Relaxed structures: Pnma BiF3(010) on Cmcm YBO3(100)

2 cells of BiF3(010) on 1 of YBO3(100), with [100] along [010]; the film is strained by +0.9% and −3.9% in the plane and +1.5% along its normal. The learned potential PET-MAD placed the film on the substrate, for up to three pairs of terminations. DFT then relaxed up to 6 Å on each side of the interface, with the rest of the substrate held and the rest of the film rigid, and the same atoms of each slab alone.

The interface (24 B, 24 Bi, 72 F, 72 O and 24 Y atoms), relaxed in r2SCAN+rVV10:
216
Lattice="6.5191 0 0 0 8.8158 0 0 0 57.6" pbc="T T F"
O 2.041 0.922 6.985
O 2.041 3.487 6.987
O 4.481 5.329 6.984
O 4.48 7.894 6.983
Y -0.001 0 7.314
Y 0.003 4.41 7.314
B 4.728 6.612 7.548
B 1.791 2.205 7.55
O 0.221 2.204 7.725
O 6.301 6.612 7.725
Y 3.259 0 8.779
Y 3.26 4.408 8.782
O 2.461 2.203 8.928
O 4.06 6.611 8.926
O 5.298 0.928 9.017
B 5.988 2.205 9.022
O 5.303 3.486 9.019
O 1.223 5.336 9.02
B 0.532 6.613 9.023
O 1.217 7.893 9.02
O 0.357 2.203 10.198
O 6.162 6.61 10.198
B 1.883 2.203 10.324
B 4.636 6.611 10.324
Y 0 0 10.944
O 2.224 0.961 10.947
O 2.225 3.446 10.945
Y 0 4.407 10.944
O 4.294 5.369 10.947
O 4.295 7.854 10.946
O 5.487 0.953 12.645
O 5.487 3.455 12.645
O 1.032 5.361 12.645
O 1.032 7.862 12.645
Y 3.26 0 12.702
Y 3.26 4.408 12.702
B 5.127 2.204 13.263
B 1.392 6.612 13.263
O 3.627 2.204 13.399
O 2.892 6.612 13.399
Y 0 0 14.629
O 2.052 0.935 14.629
B 2.76 2.204 14.629
O 5.753 2.204 14.629
O 2.052 3.472 14.629
Y 0 4.408 14.629
O 4.467 5.343 14.629
O 0.766 6.612 14.629
B 3.759 6.612 14.629
O 4.467 7.88 14.629
O 3.627 2.204 15.859
O 2.892 6.612 15.859
B 5.127 2.204 15.995
B 1.392 6.612 15.995
Y 3.26 0 16.556
O 5.487 0.953 16.613
O 5.487 3.455 16.613
Y 3.26 4.408 16.556
O 1.032 5.361 16.613
O 1.032 7.862 16.613
O 2.228 0.953 18.299
O 2.228 3.455 18.299
O 4.291 5.361 18.299
O 4.291 7.862 18.299
Y 0 0 18.356
Y 0 4.408 18.356
B 1.868 2.204 18.917
B 4.651 6.612 18.917
O 0.368 2.204 19.053
O 6.152 6.612 19.053
Y 3.26 0 20.283
O 5.312 0.935 20.283
O 2.494 2.204 20.283
B 6.02 2.204 20.283
O 5.312 3.472 20.283
Y 3.26 4.408 20.283
O 1.207 5.343 20.283
B 0.499 6.612 20.283
O 4.026 6.612 20.283
O 1.207 7.88 20.283
O 0.368 2.204 21.514
O 6.152 6.612 21.514
B 1.868 2.204 21.649
B 4.651 6.612 21.649
Y 0 0 22.21
Y 0 4.408 22.21
O 2.228 0.953 22.267
O 2.228 3.455 22.267
O 4.291 5.361 22.267
O 4.291 7.862 22.267
O 5.489 3.439 23.942
O 1.041 7.862 23.942
Y 3.263 0.002 24.008
O 5.498 0.947 23.974
Y 3.263 4.395 24.023
O 1.025 5.361 23.96
B 5.139 2.201 24.585
B 1.39 6.615 24.566
O 3.645 2.198 24.732
O 2.888 6.607 24.692
O 5.779 2.221 25.949
Y 0.002 4.398 25.922
O 4.45 5.323 25.919
O 0.755 6.631 25.93
B 3.748 6.586 25.914
O 4.469 7.854 25.927
Y 0.013 0.012 25.957
O 2.091 0.929 25.97
B 2.793 2.217 25.974
O 2.083 3.473 25.964
O 2.861 6.607 27.14
O 3.675 2.217 27.199
B 5.178 2.181 27.339
B 1.364 6.581 27.291
O 0.984 5.288 27.824
Y 3.325 8.794 27.763
O 5.539 0.903 27.89
Y 3.301 4.479 27.94
O 5.532 3.428 27.976
O 1.007 7.812 27.951
F 4.895 5.729 28.846
F 2.036 1.044 29.181
F 2.205 3.427 29.515
Bi 0.07 4.497 29.701
F 2.434 5.91 29.72
F 4.311 8.289 29.66
Bi 0.229 8.727 29.854
F 5.924 2.094 30.549
F 6.356 6.616 30.686
F 4.353 4.232 31.035
F 2.195 8.277 31.143
Bi 3.677 1.952 31.252
Bi 3.676 6.634 31.31
F 4.607 0.201 32.25
F 1.79 1.934 32.344
F 2.015 5.903 32.464
F 4.071 2.65 33.252
F 0.439 3.866 33.493
F 0.465 8.113 33.45
F 4.175 6.654 33.574
F 2.838 0.152 34.522
Bi 1.822 2.433 34.648
F 2.79 4.542 34.739
Bi 1.878 6.787 34.69
F 6.125 1.806 34.801
Bi 5.197 8.435 34.762
Bi 5.19 4.1 34.865
F 6.22 6.159 35.016
F 3.861 2.583 36.066
F 0.61 3.86 36.087
F 3.861 6.991 36.066
F 0.61 8.268 36.087
F 4.96 0.365 37.044
F 1.689 1.663 37.044
F 4.96 4.773 37.044
F 1.689 6.071 37.044
Bi 0.378 0.171 38.376
Bi 3.639 1.862 38.363
F 5.935 2.424 38.38
F 2.681 4.013 38.37
Bi 0.378 4.578 38.376
Bi 3.639 6.27 38.363
F 5.935 6.832 38.38
F 2.681 8.421 38.37
F 4.943 0.346 39.698
F 1.696 1.672 39.691
F 4.943 4.754 39.698
F 1.696 6.08 39.691
F 3.874 2.569 40.671
F 0.604 3.879 40.674
F 3.874 6.977 40.671
F 0.604 8.287 40.674
F 2.855 0.242 41.977
F 6.127 1.807 41.993
Bi 1.918 2.39 41.993
Bi 5.178 4.07 41.998
F 2.855 4.65 41.977
F 6.127 6.215 41.993
Bi 1.918 6.798 41.993
Bi 5.178 8.477 41.998
F 3.861 2.583 43.317
F 0.61 3.86 43.338
F 3.861 6.991 43.317
F 0.61 8.268 43.338
F 4.96 0.365 44.295
F 1.689 1.663 44.295
F 4.96 4.773 44.295
F 1.689 6.071 44.295
Bi 0.362 0.179 45.633
Bi 3.62 1.85 45.63
F 5.945 2.436 45.624
F 2.688 4.005 45.623
Bi 0.362 4.587 45.633
Bi 3.62 6.258 45.63
F 5.945 6.844 45.624
F 2.688 8.413 45.623
F 4.965 0.374 46.964
F 1.709 1.664 46.962
F 4.965 4.782 46.964
F 1.709 6.072 46.962
F 3.854 2.613 47.922
F 0.596 3.833 47.93
F 3.854 7.021 47.922
F 0.596 8.241 47.93
F 2.826 0.224 49.258
F 6.087 1.81 49.256
Bi 1.985 2.488 49.291
Bi 5.245 3.952 49.295
F 2.826 4.632 49.258
F 6.087 6.217 49.256
Bi 1.985 6.896 49.291
Bi 5.245 8.36 49.295
F 3.822 2.621 50.596
F 0.561 3.81 50.603
F 3.822 7.029 50.596
F 0.561 8.218 50.603

The strained slab of Pnma BiF3(010) alone (24 Bi and 72 F atoms), relaxed in r2SCAN+rVV10:
96
Lattice="6.5191 0 0 0 8.8158 0 0 0 34.56" pbc="T T F"
F 4.99 0.421 6.901
F 1.734 1.619 6.898
F 4.991 4.824 6.902
F 1.73 6.035 6.91
Bi 0.32 0.288 8.199
Bi 3.58 1.743 8.209
Bi 0.324 4.697 8.2
Bi 3.581 6.151 8.208
F 5.989 2.41 8.263
F 2.74 4.024 8.256
F 5.992 6.818 8.259
F 2.738 8.434 8.259
F 4.96 0.394 9.559
F 1.697 1.63 9.554
F 4.965 4.808 9.561
F 1.702 6.037 9.556
F 3.858 2.567 10.51
F 0.597 3.868 10.515
F 3.857 6.975 10.506
F 0.596 8.277 10.512
F 2.875 0.221 11.848
Bi 1.933 2.383 11.846
Bi 5.193 4.038 11.845
F 2.877 4.628 11.847
F 6.133 6.198 11.849
Bi 1.932 6.791 11.844
Bi 5.193 8.446 11.844
F 6.135 1.793 11.854
F 3.865 2.567 13.162
F 0.614 3.844 13.182
F 3.865 6.975 13.162
F 0.614 8.252 13.182
F 4.965 0.349 14.14
F 1.693 1.647 14.14
F 4.965 4.757 14.14
F 1.693 6.055 14.14
Bi 0.383 0.155 15.472
Bi 3.644 1.847 15.459
F 5.94 2.408 15.476
F 2.686 3.997 15.466
Bi 0.383 4.563 15.472
Bi 3.644 6.254 15.459
F 5.94 6.816 15.476
F 2.686 8.405 15.466
F 4.947 0.33 16.794
F 1.701 1.656 16.787
F 4.947 4.738 16.794
F 1.701 6.064 16.787
F 3.878 2.553 17.767
F 0.609 3.863 17.769
F 3.878 6.961 17.767
F 0.609 8.271 17.769
F 2.86 0.226 19.073
F 6.131 1.791 19.089
Bi 1.922 2.374 19.089
Bi 5.182 4.054 19.094
F 2.86 4.634 19.073
F 6.131 6.199 19.089
Bi 1.922 6.782 19.089
Bi 5.182 8.462 19.094
F 3.865 2.567 20.413
F 0.614 3.844 20.433
F 3.865 6.975 20.413
F 0.614 8.252 20.433
F 4.965 0.349 21.391
F 1.693 1.647 21.391
F 4.965 4.757 21.391
F 1.693 6.055 21.391
Bi 0.367 0.163 22.729
Bi 3.625 1.834 22.726
F 5.95 2.42 22.72
F 2.693 3.989 22.719
Bi 0.367 4.571 22.729
Bi 3.625 6.242 22.726
F 5.95 6.828 22.72
F 2.693 8.397 22.719
F 4.97 0.358 24.06
F 1.713 1.648 24.058
F 4.97 4.766 24.06
F 1.713 6.056 24.058
F 3.859 2.597 25.017
F 0.6 3.817 25.026
F 3.859 7.005 25.017
F 0.6 8.225 25.026
F 2.831 0.208 26.354
F 6.092 1.794 26.352
Bi 1.989 2.473 26.387
Bi 5.25 3.936 26.391
F 2.831 4.616 26.354
F 6.092 6.202 26.352
Bi 1.989 6.88 26.387
Bi 5.25 8.344 26.391
F 3.827 2.606 27.692
F 0.565 3.794 27.699
F 3.827 7.013 27.692
F 0.565 8.202 27.699
